Relaxed point defects in TiSi9C10 (P-4m2)

Each is one defect in a periodic cell, named by the atoms that it adds and removes. Nearby atoms may have rearranged, and its site needn't be the most stable one. Unless it was free, the lattice is the bulk crystal's, which may come from another functional.

One Si vacancy (C80Si71Ti8, charge -2, atomic moments summing to 1 μB), relaxed in r2SCAN+rVV10:
159
Lattice="6.1932 6.1932 0 -6.1932 6.1932 0 0 0 22.051" pbc="T T T"
Ti -3.07 3.075 0.014
Ti -0.029 6.213 0.014
Ti 3.117 6.203 0.013
Ti -0.022 9.277 0.014
C -0.237 1.554 1.106
C -2.858 7.733 1.105
C -3.089 4.622 1.291
C -0.007 4.666 1.291
C 3.103 4.657 1.293
C 0.042 7.746 1.315
C 3.055 7.735 1.315
C -0.007 10.824 1.293
Si -1.548 4.644 2.345
Si 4.645 4.644 2.345
Si 1.548 4.664 2.324
Si -1.531 7.74 2.329
Si 4.628 7.74 2.329
Si 1.549 10.816 2.324
Si 1.548 7.74 2.364
C -1.557 3.092 3.454
C -1.54 6.195 3.455
C 1.548 6.203 3.47
C 4.636 6.196 3.454
C -1.54 9.285 3.454
C 1.548 9.278 3.47
C 1.548 3.286 3.57
C -4.644 6.001 3.57
Si -3.096 3.096 4.53
Si -0.02 3.091 4.521
Si -3.077 6.197 4.521
Si -0.001 6.192 4.53
Si 3.097 6.192 4.529
Si 6.174 6.196 4.521
Si -3.077 9.285 4.521
Si 0 9.289 4.53
C -0.001 1.547 5.617
C -3.09 4.64 5.632
C -0.006 4.648 5.632
C 3.102 4.649 5.632
C -3.096 7.741 5.616
C -0.001 7.74 5.627
C 3.097 7.741 5.627
C -0.006 10.833 5.632
Si -4.645 4.644 6.693
Si -1.548 4.644 6.701
Si 1.548 4.643 6.693
Si 4.645 4.644 6.701
Si -4.645 7.74 6.686
Si -1.549 7.741 6.694
Si 1.548 7.741 6.695
Si 4.645 7.74 6.694
C -1.547 3.094 7.788
C 1.548 3.093 7.783
C -4.645 6.194 7.783
C -1.55 6.194 7.788
C 1.548 6.193 7.787
C 4.647 6.194 7.788
C -1.55 9.287 7.788
C 1.548 9.289 7.787
Si 0.001 3.095 8.862
Si 3.095 3.094 8.862
Si -6.192 6.193 8.862
Si -3.098 6.193 8.862
Si -0.001 6.194 8.862
Si 3.097 6.194 8.862
Si -0.001 9.287 8.862
Si 3.097 9.287 8.862
C 0.002 1.547 9.948
C -3.098 4.644 9.946
C 0 4.644 9.946
C 3.096 4.644 9.946
C -3.099 7.74 9.948
C 0 7.74 9.949
C 3.096 7.74 9.949
C 0 10.837 9.946
Si -1.548 1.547 11.029
Si 1.548 1.547 11.031
Si -1.549 4.644 11.027
Si 1.548 4.644 11.029
Si 4.644 4.644 11.027
Si -1.55 7.74 11.029
Si 1.548 7.74 11.03
Si 1.548 10.837 11.029
C -1.549 3.096 12.107
C 1.548 3.096 12.108
C -4.645 6.191 12.108
C -1.549 6.191 12.107
C 1.548 6.192 12.108
C 4.644 6.192 12.107
C -1.549 9.289 12.106
C 1.548 9.289 12.108
Si -3.097 3.096 13.196
Si -0.001 3.095 13.195
Si 3.096 3.095 13.196
Si -3.097 6.192 13.196
Si -0.001 6.192 13.196
Si 3.097 6.192 13.196
Si 6.192 6.192 13.196
Si -0.001 9.289 13.196
C -0.002 1.547 14.268
C -3.097 4.644 14.268
C -0.001 4.643 14.268
C 3.096 4.643 14.268
C -3.096 7.74 14.268
C -0.001 7.74 14.267
C 3.096 7.74 14.267
C -0.001 10.837 14.268
Si 1.548 1.547 15.361
Si -1.549 4.644 15.364
Si 1.548 4.643 15.362
Si 4.644 4.644 15.363
Si -1.549 7.741 15.363
Si 1.548 7.74 15.361
Si 4.644 7.74 15.363
Si 1.548 10.838 15.362
C -1.551 3.095 16.429
C 1.548 3.094 16.427
C -4.646 6.193 16.427
C -1.548 6.192 16.429
C 1.548 6.193 16.426
C 4.643 6.192 16.43
C -1.548 9.289 16.43
C 1.548 9.288 16.426
Si -0.001 0 17.529
Si 0 3.095 17.528
Si 3.095 3.095 17.529
Si -3.098 6.193 17.528
Si 0.002 6.194 17.529
Si 3.093 6.193 17.53
Si 0.002 9.288 17.53
Si 3.093 9.287 17.529
C -0.004 1.547 18.585
C -3.102 4.642 18.584
C 0.003 4.646 18.584
C 3.092 4.646 18.586
C -3.094 7.741 18.585
C 0.003 7.741 18.593
C 3.092 7.74 18.593
C 0.003 10.835 18.586
Si 1.547 1.547 19.699
Si -4.645 4.649 19.712
Si -1.549 4.644 19.694
Si 1.547 4.639 19.712
Si 4.644 4.644 19.697
Si -1.547 7.741 19.713
Si 1.547 7.74 19.721
Si 4.642 7.74 19.713
C -1.558 3.106 20.73
C 1.548 3.085 20.724
C -4.646 6.203 20.724
C -1.541 6.181 20.729
C 4.635 6.182 20.735
C -1.541 9.299 20.734
C 1.544 6.188 20.771
C 1.55 9.293 20.771
Ti 0.009 0.013 22.047
Ti 0.006 3.09 22.044
Ti -3.104 6.198 22.044
Ti -3.107 9.275 22.047

One Si vacancy (C80Si71Ti8, charge -1, atomic moments summing to 0.5 μB), loosely relaxed in r2SCAN+rVV10:
159
Lattice="6.1932 6.1932 0 -6.1932 6.1932 0 0 0 22.051" pbc="T T T"
Ti -3.076 3.086 0.01
Ti -0.023 6.203 0.01
Ti 3.112 6.193 0.009
Ti -0.018 9.287 0.01
C -0.235 1.554 1.119
C -2.863 7.734 1.116
C -3.091 4.629 1.291
C -0.006 4.659 1.291
C 3.101 4.651 1.293
C 0.023 7.746 1.304
C 3.077 7.735 1.302
C -0.005 10.829 1.293
Si 1.548 4.662 2.332
Si 1.549 10.819 2.332
Si -1.548 4.644 2.355
Si 4.644 4.644 2.355
Si -1.528 7.74 2.363
Si 1.549 7.741 2.351
Si 4.624 7.741 2.367
C -1.554 3.097 3.463
C -1.542 6.192 3.462
C 1.548 6.21 3.458
C 4.639 6.191 3.463
C -1.543 9.289 3.462
C 1.549 9.272 3.458
C 1.547 3.279 3.566
C -4.644 6.009 3.566
Si -0.015 3.095 4.535
Si -3.082 6.193 4.534
Si 0.007 6.191 4.534
Si 3.089 6.192 4.535
Si 6.179 6.193 4.534
Si -3.083 9.288 4.533
Si 0.007 9.289 4.534
Si 3.089 9.29 4.535
C -0.004 1.547 5.615
C -3.089 4.637 5.633
C -0.008 4.652 5.633
C 3.104 4.652 5.632
C -3.093 7.741 5.614
C -0.003 7.74 5.624
C 3.099 7.741 5.624
C -0.007 10.829 5.633
Si 1.548 1.547 6.689
Si -1.549 4.644 6.71
Si 1.548 4.646 6.696
Si 4.645 4.644 6.708
Si -1.548 7.741 6.701
Si 1.548 7.741 6.697
Si 4.644 7.74 6.701
Si 1.549 10.836 6.696
C -1.546 3.093 7.79
C 1.548 3.094 7.779
C -4.645 6.194 7.779
C -1.551 6.195 7.79
C 1.548 6.194 7.786
C 4.647 6.194 7.79
C -1.551 9.287 7.79
C 1.548 9.288 7.786
Si 0.003 3.095 8.864
Si 3.093 3.095 8.864
Si -6.19 6.193 8.864
Si -3.1 6.193 8.864
Si 0 6.194 8.864
Si 3.096 6.194 8.864
Si 0 9.287 8.864
Si 3.096 9.287 8.864
C 0.002 1.547 9.947
C -3.098 4.643 9.946
C 0 4.644 9.946
C 3.096 4.644 9.945
C -3.099 7.74 9.947
C -0.001 7.74 9.949
C 3.097 7.74 9.949
C 0 10.837 9.946
Si -1.547 1.547 11.029
Si 1.548 1.547 11.03
Si -1.549 4.644 11.027
Si 1.548 4.644 11.028
Si 4.644 4.644 11.028
Si -1.55 7.74 11.029
Si 1.548 7.74 11.029
Si 1.548 10.837 11.028
C -1.549 3.096 12.108
C 1.548 3.096 12.108
C -4.646 6.191 12.108
C -1.549 6.191 12.108
C 1.548 6.192 12.108
C 4.645 6.192 12.107
C -1.549 9.289 12.107
C 1.548 9.289 12.108
Si 0 3.095 13.193
Si 3.096 3.095 13.193
Si -3.097 6.192 13.193
Si -0.001 6.192 13.193
Si 3.096 6.192 13.193
Si 6.193 6.192 13.193
Si -0.001 9.288 13.193
Si 3.096 9.289 13.193
C -0.001 1.547 14.269
C -3.097 4.643 14.269
C -0.001 4.644 14.269
C 3.096 4.644 14.269
C -3.097 7.74 14.269
C -0.001 7.74 14.269
C 3.096 7.74 14.269
C -0.001 10.837 14.269
Si 1.548 1.547 15.356
Si -1.549 4.644 15.357
Si 1.548 4.645 15.357
Si 4.644 4.644 15.357
Si -1.549 7.74 15.357
Si 1.548 7.74 15.357
Si 4.644 7.74 15.357
Si 1.548 10.836 15.357
C -1.55 3.095 16.43
C 1.548 3.095 16.427
C -4.646 6.192 16.427
C -1.548 6.192 16.43
C 1.548 6.194 16.43
C 4.643 6.192 16.43
C -1.548 9.289 16.43
C 1.548 9.287 16.43
Si 0 3.097 17.518
Si 3.095 3.097 17.519
Si -3.098 6.19 17.519
Si 0 6.195 17.523
Si 3.095 6.194 17.523
Si 0 9.286 17.523
Si 3.095 9.286 17.523
Si 0 12.383 17.519
C -0.002 1.547 18.581
C -3.098 4.641 18.587
C -0.001 4.647 18.587
C 3.096 4.647 18.588
C -3.096 7.74 18.582
C 0 7.741 18.598
C 3.095 7.74 18.598
C -0.001 10.834 18.588
Si -1.544 1.547 19.703
Si 1.547 1.547 19.689
Si -1.549 4.644 19.692
Si 1.547 4.647 19.699
Si 4.644 4.643 19.696
Si -1.554 7.741 19.703
Si 1.548 7.74 19.715
Si 1.548 10.834 19.699
C -1.544 3.103 20.738
C 1.546 3.091 20.716
C -4.646 6.196 20.716
C -1.554 6.185 20.738
C 4.651 6.186 20.743
C -1.555 9.295 20.742
C 1.545 6.189 20.773
C 1.549 9.292 20.773
Ti 0.013 3.113 22.029
Ti 3.078 3.104 22.034
Ti -6.175 6.183 22.034
Ti -3.111 6.177 22.03

One interstitial C atom (C81Si72Ti8, charge +2), loosely relaxed in r2SCAN+rVV10:
161
Lattice="6.1932 6.1932 0 -6.1932 6.1932 0 0 0 22.051" pbc="T T T"
Ti 0.001 2.913 0.014
Ti -3.099 3.129 0.017
Ti 3.093 3.13 0.017
Ti 0.005 6.113 0.015
Ti -3.155 6.225 0.005
Ti 3.167 6.221 0.005
Ti -0.009 9.222 0.144
C 0.029 0.072 0.915
C -0.005 4.51 1.27
C -3.116 4.665 1.302
C 3.104 4.663 1.304
C -0.005 7.655 1.334
C -3.129 7.775 1.306
C 3.124 7.772 1.306
C -0.02 11.078 1.345
C -0.01 1.365 1.455
Si -1.548 4.618 2.365
Si 1.537 4.619 2.365
Si -1.57 7.723 2.385
Si 1.562 7.723 2.383
Si -4.587 4.67 2.45
Si 4.579 4.664 2.454
Si -4.604 7.736 2.474
Si 4.598 7.731 2.481
C -1.555 3.101 3.491
C 1.543 3.101 3.49
C -4.631 6.189 3.526
C -1.556 6.175 3.461
C 1.546 6.175 3.461
C 4.62 6.185 3.531
C -1.546 9.284 3.464
C 1.533 9.287 3.459
Si -0.005 3.102 4.583
Si 3.094 3.096 4.581
Si -3.078 6.183 4.594
Si -0.004 6.189 4.558
Si 3.069 6.181 4.594
Si 6.189 6.191 4.601
Si -0.006 9.287 4.572
Si 3.09 9.291 4.58
C -0.004 1.553 5.644
C -3.098 4.638 5.649
C 3.089 4.637 5.649
C -0.004 4.65 5.639
C -3.09 7.742 5.64
C -0.004 7.739 5.629
C 3.081 7.742 5.639
C -0.003 10.831 5.644
Si 1.548 1.552 6.734
Si -1.548 4.646 6.737
Si 1.541 4.646 6.737
Si 4.641 4.644 6.737
Si -1.546 7.744 6.733
Si 1.539 7.744 6.733
Si 4.638 7.746 6.733
Si 1.546 10.837 6.738
C -1.55 3.099 7.801
C 1.545 3.099 7.801
C -4.646 6.197 7.799
C -1.549 6.198 7.8
C 1.544 6.198 7.799
C 4.641 6.197 7.798
C -1.549 9.292 7.802
C 1.544 9.292 7.802
Si -0.002 0.008 8.886
Si -3.099 3.103 8.887
Si -0.002 3.102 8.889
Si 3.095 3.103 8.887
Si -3.097 6.201 8.887
Si -0.002 6.2 8.889
Si 3.093 6.201 8.887
Si -0.002 9.297 8.89
C -0.001 1.556 9.96
C -3.097 4.653 9.957
C -0.001 4.652 9.959
C 3.096 4.654 9.957
C -0.001 7.75 9.96
C 3.096 7.75 9.959
C -3.097 7.75 9.959
C -0.001 10.848 9.959
Si -1.549 1.56 11.041
Si 1.549 1.56 11.04
Si -4.644 4.658 11.039
Si -1.549 4.657 11.04
Si 1.549 4.656 11.04
Si 4.644 4.657 11.039
Si -1.549 7.754 11.041
Si 1.548 7.754 11.041
C -1.548 3.11 12.118
C 1.55 3.11 12.118
C -4.643 6.206 12.116
C -1.548 6.207 12.117
C 1.55 6.206 12.116
C 4.645 6.206 12.117
C -1.548 9.305 12.118
C 1.55 9.305 12.118
Si 0.002 0.016 13.189
Si -3.095 3.114 13.194
Si 0.002 3.113 13.191
Si 3.098 3.114 13.194
Si -3.095 6.21 13.192
Si 0.002 6.21 13.189
Si 3.098 6.21 13.192
Si 0.002 9.31 13.192
C 0.003 1.561 14.271
C -3.093 4.665 14.279
C 0.003 4.665 14.273
C 3.099 4.665 14.279
C -3.093 7.759 14.277
C 0.003 7.762 14.271
C 3.098 7.759 14.277
C 0.003 10.861 14.279
Si -1.541 1.567 15.34
Si 1.548 1.567 15.341
Si -4.641 4.668 15.348
Si -1.541 4.668 15.344
Si 1.548 4.668 15.345
Si 4.647 4.669 15.348
Si -1.54 7.763 15.341
Si 1.547 7.762 15.342
C -1.533 3.114 16.421
C 1.543 3.115 16.423
C -4.634 6.218 16.444
C -1.532 6.221 16.434
C 1.541 6.22 16.435
C 4.641 6.219 16.444
C -1.543 9.312 16.432
C 1.552 9.312 16.433
Si 0.004 0.041 17.499
Si -3.075 3.105 17.472
Si 0.005 3.128 17.504
Si 3.089 3.11 17.473
Si -3.069 6.236 17.496
Si 0.004 6.218 17.522
Si 3.078 6.235 17.5
Si 0.004 9.296 17.498
C -3.017 4.655 18.542
C 0.004 1.586 18.587
C 0.005 4.67 18.617
C 3.035 4.657 18.551
C -3.067 7.79 18.596
C 0.004 7.771 18.621
C 3.079 7.789 18.602
C 0.005 10.857 18.588
Si -4.528 4.626 19.537
Si 4.545 4.633 19.559
Si -1.551 1.59 19.661
Si 1.564 1.594 19.652
Si -1.525 4.668 19.716
Si 1.538 4.67 19.715
Si -1.531 7.775 19.718
Si 1.537 7.777 19.72
C -4.528 6.206 20.607
C 4.577 6.206 20.633
C -1.548 3.107 20.781
C 1.546 3.108 20.778
C -1.558 6.225 20.798
C 1.575 6.227 20.8
C -1.477 9.384 20.808
C 1.47 9.395 20.809
Ti 0.038 11.536 21.235

One interstitial C atom (C81Si72Ti8, charge +4), loosely relaxed in r2SCAN+rVV10:
161
Lattice="6.1932 6.1932 0 -6.1932 6.1932 0 0 0 22.051" pbc="T T T"
Ti -0.001 2.982 0.019
Ti -0.001 9.402 0.02
C -3.085 4.627 1.269
C -0.001 4.585 1.257
C 3.082 4.628 1.269
C -3.085 7.759 1.268
C -0.002 7.799 1.257
C 3.082 7.758 1.269
C -0.002 1.339 1.459
C -0.003 11.047 1.458
C -6.187 6.192 2.235
Si -1.537 4.639 2.328
Si 1.535 4.641 2.329
Si -1.538 7.746 2.329
Si 1.535 7.744 2.329
Si 1.658 1.663 2.375
Si 4.531 4.534 2.376
Si 4.532 7.851 2.376
Si 1.659 10.722 2.375
C -4.853 6.192 3.285
C 4.824 6.193 3.303
C -1.55 6.192 3.411
C 1.548 6.192 3.412
C -1.557 3.129 3.467
C 1.555 3.131 3.468
C -1.556 9.256 3.467
C 1.555 9.254 3.467
Si -0.001 3.103 4.557
Si 3.096 3.097 4.559
Si -2.993 6.193 4.595
Si 0.001 6.193 4.552
Si 3.005 6.193 4.586
Si -0.001 9.282 4.556
Si 3.096 9.288 4.559
Si 6.189 6.193 4.653
C -0.001 1.557 5.625
C -0.001 4.648 5.607
C -3.117 4.651 5.597
C 3.114 4.651 5.597
C -3.117 7.734 5.597
C -0.001 7.737 5.607
C 3.115 7.734 5.597
C -0.001 10.828 5.625
Si 1.545 1.545 6.736
Si -4.648 4.647 6.735
Si 4.645 4.647 6.735
Si -1.539 4.65 6.726
Si 1.539 4.651 6.725
Si -1.539 7.735 6.726
Si 1.539 7.735 6.725
Si 4.645 7.738 6.735
C -1.556 3.098 7.771
C 1.554 3.099 7.771
C -4.646 6.192 7.783
C -1.551 6.193 7.777
C 1.549 6.193 7.777
C 4.645 6.192 7.782
C -1.555 9.287 7.771
C 1.554 9.287 7.771
Si -0.001 3.1 8.881
Si 3.096 3.096 8.886
Si -3.097 6.193 8.888
Si -0.001 6.193 8.886
Si 3.095 6.193 8.887
Si 6.192 6.192 8.888
Si -0.001 9.285 8.881
Si 3.096 9.289 8.886
C -0.001 1.551 9.94
C -3.098 4.644 9.944
C -0.001 4.644 9.941
C 3.096 4.643 9.943
C -3.098 7.742 9.944
C -0.001 7.741 9.942
C 3.096 7.742 9.944
C -0.001 10.834 9.94
Si -1.549 1.55 11.039
Si 1.547 1.549 11.039
Si -1.549 4.644 11.039
Si 1.548 4.644 11.039
Si -1.549 7.741 11.039
Si 1.548 7.742 11.039
Si -1.549 10.835 11.039
Si 1.547 10.836 11.039
C -1.549 3.097 12.11
C 1.547 3.096 12.11
C -4.648 6.193 12.107
C -1.549 6.193 12.108
C 1.548 6.193 12.108
C 4.645 6.193 12.106
C -1.549 9.288 12.11
C 1.547 9.289 12.11
Si -0.001 3.096 13.194
Si 3.096 3.096 13.192
Si -3.098 6.193 13.19
Si -0.001 6.193 13.192
Si 3.096 6.193 13.191
Si 6.192 6.193 13.192
Si -0.001 9.289 13.194
Si 3.096 9.289 13.193
C -0.001 1.547 14.276
C -3.097 4.645 14.274
C -0.001 4.646 14.276
C 3.096 4.645 14.274
C -3.097 7.74 14.274
C -0.001 7.74 14.276
C 3.096 7.74 14.274
C -0.001 10.839 14.276
Si -4.644 4.645 15.345
Si -1.55 4.645 15.346
Si 1.548 4.646 15.346
Si 4.643 4.645 15.345
Si -4.644 7.741 15.345
Si -1.55 7.74 15.346
Si 1.548 7.74 15.346
Si 4.642 7.741 15.345
C -1.55 3.097 16.439
C 1.549 3.097 16.439
C -4.641 6.193 16.442
C -1.549 6.193 16.445
C 1.547 6.193 16.445
C 4.639 6.193 16.442
C -1.55 9.288 16.439
C 1.549 9.288 16.439
Si -0.001 3.101 17.494
Si 3.096 3.096 17.499
Si -3.095 6.193 17.507
Si -0.001 6.193 17.506
Si 3.093 6.193 17.507
Si 6.192 6.193 17.489
Si -0.001 9.284 17.493
Si 3.096 9.289 17.499
C -0.001 1.551 18.587
C -3.092 4.637 18.612
C -0.001 4.643 18.61
C 3.09 4.637 18.612
C -3.092 7.748 18.612
C -0.001 7.743 18.61
C 3.09 7.748 18.612
C -0.001 10.835 18.587
Si -1.541 1.56 19.651
Si 1.539 1.559 19.651
Si -1.542 4.646 19.685
Si 1.541 4.646 19.685
Si -1.542 7.739 19.685
Si 1.541 7.739 19.685
Si -1.541 10.826 19.651
Si 1.539 10.826 19.652
C -4.646 6.193 20.731
C 4.644 6.193 20.73
C -1.506 3.089 20.783
C 1.504 3.089 20.783
C -1.557 6.193 20.775
C 1.555 6.193 20.775
C -1.507 9.296 20.783
C 1.504 9.296 20.783
Ti -0.001 0 21.895
Ti 3.096 3.097 22.006
Ti -3.102 6.193 22.028
Ti -0.001 6.193 22.031
Ti 3.1 6.193 22.027
Ti 3.095 9.289 22.006

One interstitial C atom (C81Si72Ti8, charge -2), loosely relaxed in r2SCAN+rVV10:
161
Lattice="6.1932 6.1932 0 -6.1932 6.1932 0 0 0 22.051" pbc="T T T"
Ti -3 3.053 0.036
Ti 3.013 3.061 0.028
Ti -3.177 6.226 0.027
Ti 0.004 6.21 0.019
Ti 3.188 6.232 0.034
Ti 0.004 9.281 0.021
C -0.733 1.554 0.977
C 0.699 1.554 0.979
C -3.098 4.642 1.291
C 3.095 4.644 1.292
C -0.002 4.662 1.299
C -2.908 7.739 1.347
C -0.007 7.745 1.316
C -0.002 10.829 1.299
C 2.892 7.738 1.356
Si -1.547 4.643 2.346
Si 1.543 4.644 2.346
Si 4.646 4.647 2.346
Si 1.543 10.838 2.345
Si -4.423 7.741 2.386
Si -1.474 7.741 2.399
Si 1.458 7.741 2.403
Si 4.407 7.741 2.394
C -1.575 3.1 3.48
C 1.566 3.099 3.477
C -4.627 6.191 3.476
C -1.535 6.181 3.494
C 1.527 6.18 3.496
C 4.619 6.19 3.48
C -1.535 9.302 3.494
C 1.527 9.303 3.496
Si -0.003 0.014 4.524
Si -0.004 3.081 4.524
Si 3.105 3.106 4.554
Si -3.088 6.184 4.554
Si -0.004 6.173 4.565
Si 3.08 6.183 4.556
Si -0.004 9.309 4.564
Si 3.08 9.3 4.556
C -0.002 1.548 5.63
C -0.004 4.625 5.643
C -3.096 7.741 5.639
C -0.003 7.741 5.642
C 3.09 7.741 5.64
C -0.003 10.857 5.643
C -3.1 4.646 5.653
C 3.093 4.644 5.653
Si 1.546 1.548 6.704
Si -1.549 4.637 6.713
Si 1.543 4.637 6.713
Si -4.65 4.652 6.713
Si 4.644 4.651 6.712
Si -1.55 7.741 6.71
Si 1.544 7.741 6.711
Si 4.643 7.741 6.704
C -1.55 3.092 7.8
C 1.546 3.092 7.8
C -4.647 6.197 7.8
C -1.549 6.191 7.798
C 1.545 6.191 7.798
C 4.643 6.197 7.8
C -1.549 9.291 7.798
C 1.545 9.291 7.798
Si -0.002 0.002 8.874
Si -0.002 3.094 8.874
Si 3.095 3.095 8.872
Si -3.098 6.193 8.872
Si -0.002 6.193 8.873
Si 3.094 6.194 8.872
Si -0.002 9.289 8.873
Si 3.094 9.288 8.872
C -0.001 1.548 9.957
C -3.098 4.644 9.953
C -0.001 4.644 9.954
C 3.095 4.644 9.953
C -3.096 7.741 9.955
C -0.001 7.741 9.955
C 3.094 7.741 9.955
C -0.001 10.838 9.954
Si 1.548 1.548 11.035
Si -4.645 4.645 11.034
Si -1.549 4.644 11.034
Si 1.548 4.644 11.034
Si 4.644 4.644 11.034
Si -1.549 7.741 11.035
Si 1.547 7.741 11.035
Si 4.643 7.741 11.035
C -1.549 3.097 12.109
C 1.548 3.096 12.109
C -4.645 6.192 12.109
C -1.549 6.192 12.11
C 1.549 6.192 12.11
C 4.644 6.192 12.109
C -1.549 9.29 12.11
C 1.549 9.29 12.11
Si 0 -0.001 13.195
Si -3.096 3.097 13.197
Si 0 3.097 13.195
Si 3.096 3.097 13.197
Si -3.097 6.193 13.197
Si 0 6.192 13.195
Si 3.098 6.193 13.197
Si 0 9.29 13.195
C 0.001 1.548 14.262
C -3.096 4.645 14.267
C 0.001 4.644 14.264
C 3.098 4.644 14.267
C -3.098 7.741 14.265
C 0.001 7.741 14.262
C 3.1 7.741 14.265
C 0.001 10.838 14.264
Si -1.543 1.548 15.358
Si 1.545 1.548 15.357
Si -1.546 4.646 15.359
Si 1.548 4.646 15.358
Si -1.548 7.741 15.354
Si 1.55 7.741 15.354
Si -1.545 10.836 15.359
Si 1.548 10.836 15.358
C -1.545 3.097 16.42
C 1.548 3.097 16.419
C -4.645 6.193 16.419
C -1.544 6.197 16.419
C 1.548 6.197 16.418
C 4.649 6.192 16.42
C -1.544 9.285 16.419
C 1.548 9.285 16.418
Si -3.096 3.095 17.513
Si 0.002 3.105 17.523
Si -3.095 6.195 17.513
Si 0.002 6.204 17.523
Si 3.098 6.195 17.513
Si -3.095 9.287 17.513
Si 0.002 9.279 17.523
Si 0.002 12.377 17.524
C 0.003 1.548 18.564
C -3.095 4.645 18.557
C 3.099 4.644 18.557
C 0.003 4.669 18.575
C -3.082 7.741 18.571
C 0.003 7.742 18.607
C 3.085 7.741 18.57
C 0.003 10.814 18.576
Si -4.629 4.628 19.684
Si -1.559 4.661 19.68
Si 1.564 4.661 19.683
Si -4.635 7.741 19.672
Si -1.556 7.742 19.727
Si 1.562 7.742 19.728
Si 4.639 7.742 19.668
Si -1.559 10.822 19.681
C -1.568 3.115 20.66
C 1.573 3.115 20.666
C -4.621 6.176 20.668
C 4.623 6.176 20.662
C -1.57 6.189 20.781
C 1.579 6.19 20.784
C -1.57 9.293 20.783
C 1.581 9.292 20.785
Ti -0.002 3.133 21.967
Ti -0.003 12.359 21.967

One interstitial C atom (C81Si72Ti8, charge +1, atomic moments summing to 0.6 μB), loosely relaxed in r2SCAN+rVV10:
161
Lattice="6.1932 6.1932 0 -6.1932 6.1932 0 0 0 22.051" pbc="T T T"
Ti 0 2.899 0.024
Ti -3.099 3.135 0.022
Ti 3.096 3.136 0.022
Ti 0.002 6.111 0.028
Ti -3.182 6.23 0.004
Ti 3.182 6.228 0.003
Ti -0.005 9.222 0.155
C 0.031 0.047 0.942
C -0.002 4.502 1.278
C -3.105 4.672 1.302
C 3.099 4.673 1.302
C -0.002 7.65 1.347
C -3.118 7.776 1.308
C 3.114 7.773 1.308
C -0.006 11.033 1.368
C -0.004 1.366 1.464
Si -4.595 4.646 2.434
Si -1.547 4.617 2.365
Si 1.542 4.617 2.365
Si 4.59 4.645 2.434
Si -1.569 7.717 2.387
Si 1.565 7.717 2.387
Si -4.609 7.738 2.46
Si 4.606 7.734 2.461
C -1.556 3.098 3.496
C 1.553 3.099 3.497
C -4.624 6.18 3.52
C -1.552 6.169 3.47
C 1.548 6.17 3.47
C 4.621 6.179 3.521
C -1.549 9.275 3.475
C 1.544 9.276 3.475
Si -0.002 3.098 4.575
Si -3.082 6.176 4.588
Si -0.002 6.185 4.558
Si 3.078 6.176 4.587
Si -3.095 9.284 4.581
Si -0.002 9.283 4.568
Si 3.093 9.284 4.58
Si -0.002 12.38 4.585
C -0.001 1.548 5.642
C -0.002 4.645 5.643
C -3.091 7.735 5.644
C -0.002 7.736 5.634
C 3.087 7.735 5.644
C -0.001 10.829 5.644
C -3.095 4.634 5.653
C 3.092 4.635 5.653
Si -1.546 4.643 6.733
Si 1.544 4.643 6.733
Si 4.644 4.643 6.732
Si -4.644 7.739 6.728
Si -1.546 7.74 6.729
Si 1.542 7.74 6.729
Si 4.642 7.74 6.728
Si 1.547 10.836 6.732
C -1.548 3.095 7.801
C 1.546 3.096 7.801
C -4.646 6.194 7.802
C -1.548 6.195 7.802
C 1.545 6.195 7.803
C 4.645 6.194 7.802
C -1.547 9.29 7.802
C 1.546 9.29 7.802
Si -0.001 0.005 8.886
Si -3.097 3.101 8.884
Si -0.001 3.099 8.886
Si 3.096 3.101 8.883
Si -3.096 6.199 8.884
Si -0.001 6.199 8.887
Si 3.095 6.199 8.884
Si -0.001 9.295 8.886
C -0.001 1.554 9.961
C -3.096 4.652 9.957
C 0 4.651 9.959
C 3.096 4.652 9.957
C -3.097 7.749 9.959
C 0 7.75 9.961
C 3.096 7.749 9.959
C 0 10.845 9.96
Si -1.549 1.56 11.04
Si 1.549 1.559 11.039
Si -4.643 4.657 11.038
Si -1.548 4.656 11.038
Si 1.548 4.656 11.038
Si 4.644 4.656 11.037
Si -1.549 7.754 11.039
Si 1.549 7.754 11.04
C -1.548 3.11 12.116
C 1.55 3.11 12.116
C -4.643 6.206 12.115
C -1.548 6.207 12.115
C 1.55 6.207 12.115
C 4.644 6.206 12.115
C -1.548 9.305 12.117
C 1.55 9.306 12.117
Si 0.001 0.017 13.189
Si -3.095 3.115 13.195
Si 0.001 3.114 13.192
Si 3.097 3.115 13.195
Si -3.095 6.211 13.193
Si 0.001 6.211 13.19
Si 3.097 6.211 13.193
Si 0.001 9.311 13.193
C 0.002 1.562 14.267
C -3.095 4.667 14.276
C 0.002 4.667 14.27
C 3.098 4.667 14.275
C -3.094 7.76 14.274
C 0.002 7.763 14.267
C 3.097 7.76 14.274
C 0.002 10.863 14.275
Si -1.542 1.569 15.343
Si 1.546 1.57 15.343
Si -1.543 4.67 15.346
Si 1.547 4.671 15.347
Si 4.646 4.672 15.35
Si -1.541 7.765 15.344
Si 1.545 7.764 15.344
Si -4.642 4.671 15.35
C -1.536 3.118 16.417
C 1.542 3.119 16.418
C -4.635 6.222 16.44
C -1.534 6.223 16.432
C 1.539 6.223 16.433
C 4.638 6.222 16.44
C -1.545 9.315 16.425
C 1.55 9.314 16.426
Si 0.002 0.043 17.503
Si -3.079 3.113 17.476
Si 0.002 3.135 17.505
Si 3.087 3.115 17.476
Si -3.071 6.238 17.504
Si 0.002 6.223 17.528
Si 3.076 6.237 17.506
Si 0.002 9.3 17.499
C -3.026 4.657 18.543
C 3.035 4.658 18.548
C 0.002 1.594 18.578
C 0.002 4.675 18.616
C -3.067 7.798 18.591
C 0.002 7.777 18.619
C 3.073 7.797 18.595
C 0.002 10.857 18.573
Si -4.542 4.642 19.55
Si 4.549 4.646 19.563
Si -1.556 1.596 19.656
Si 1.563 1.599 19.65
Si -1.532 4.675 19.722
Si 1.537 4.676 19.721
Si -1.533 7.784 19.726
Si 1.535 7.786 19.726
C -4.543 6.215 20.587
C 4.566 6.214 20.604
C -1.549 3.111 20.779
C 1.548 3.111 20.778
C -1.561 6.233 20.801
C 1.567 6.234 20.799
C -1.48 9.396 20.809
C 1.475 9.403 20.81
Ti 0.021 11.58 21.278
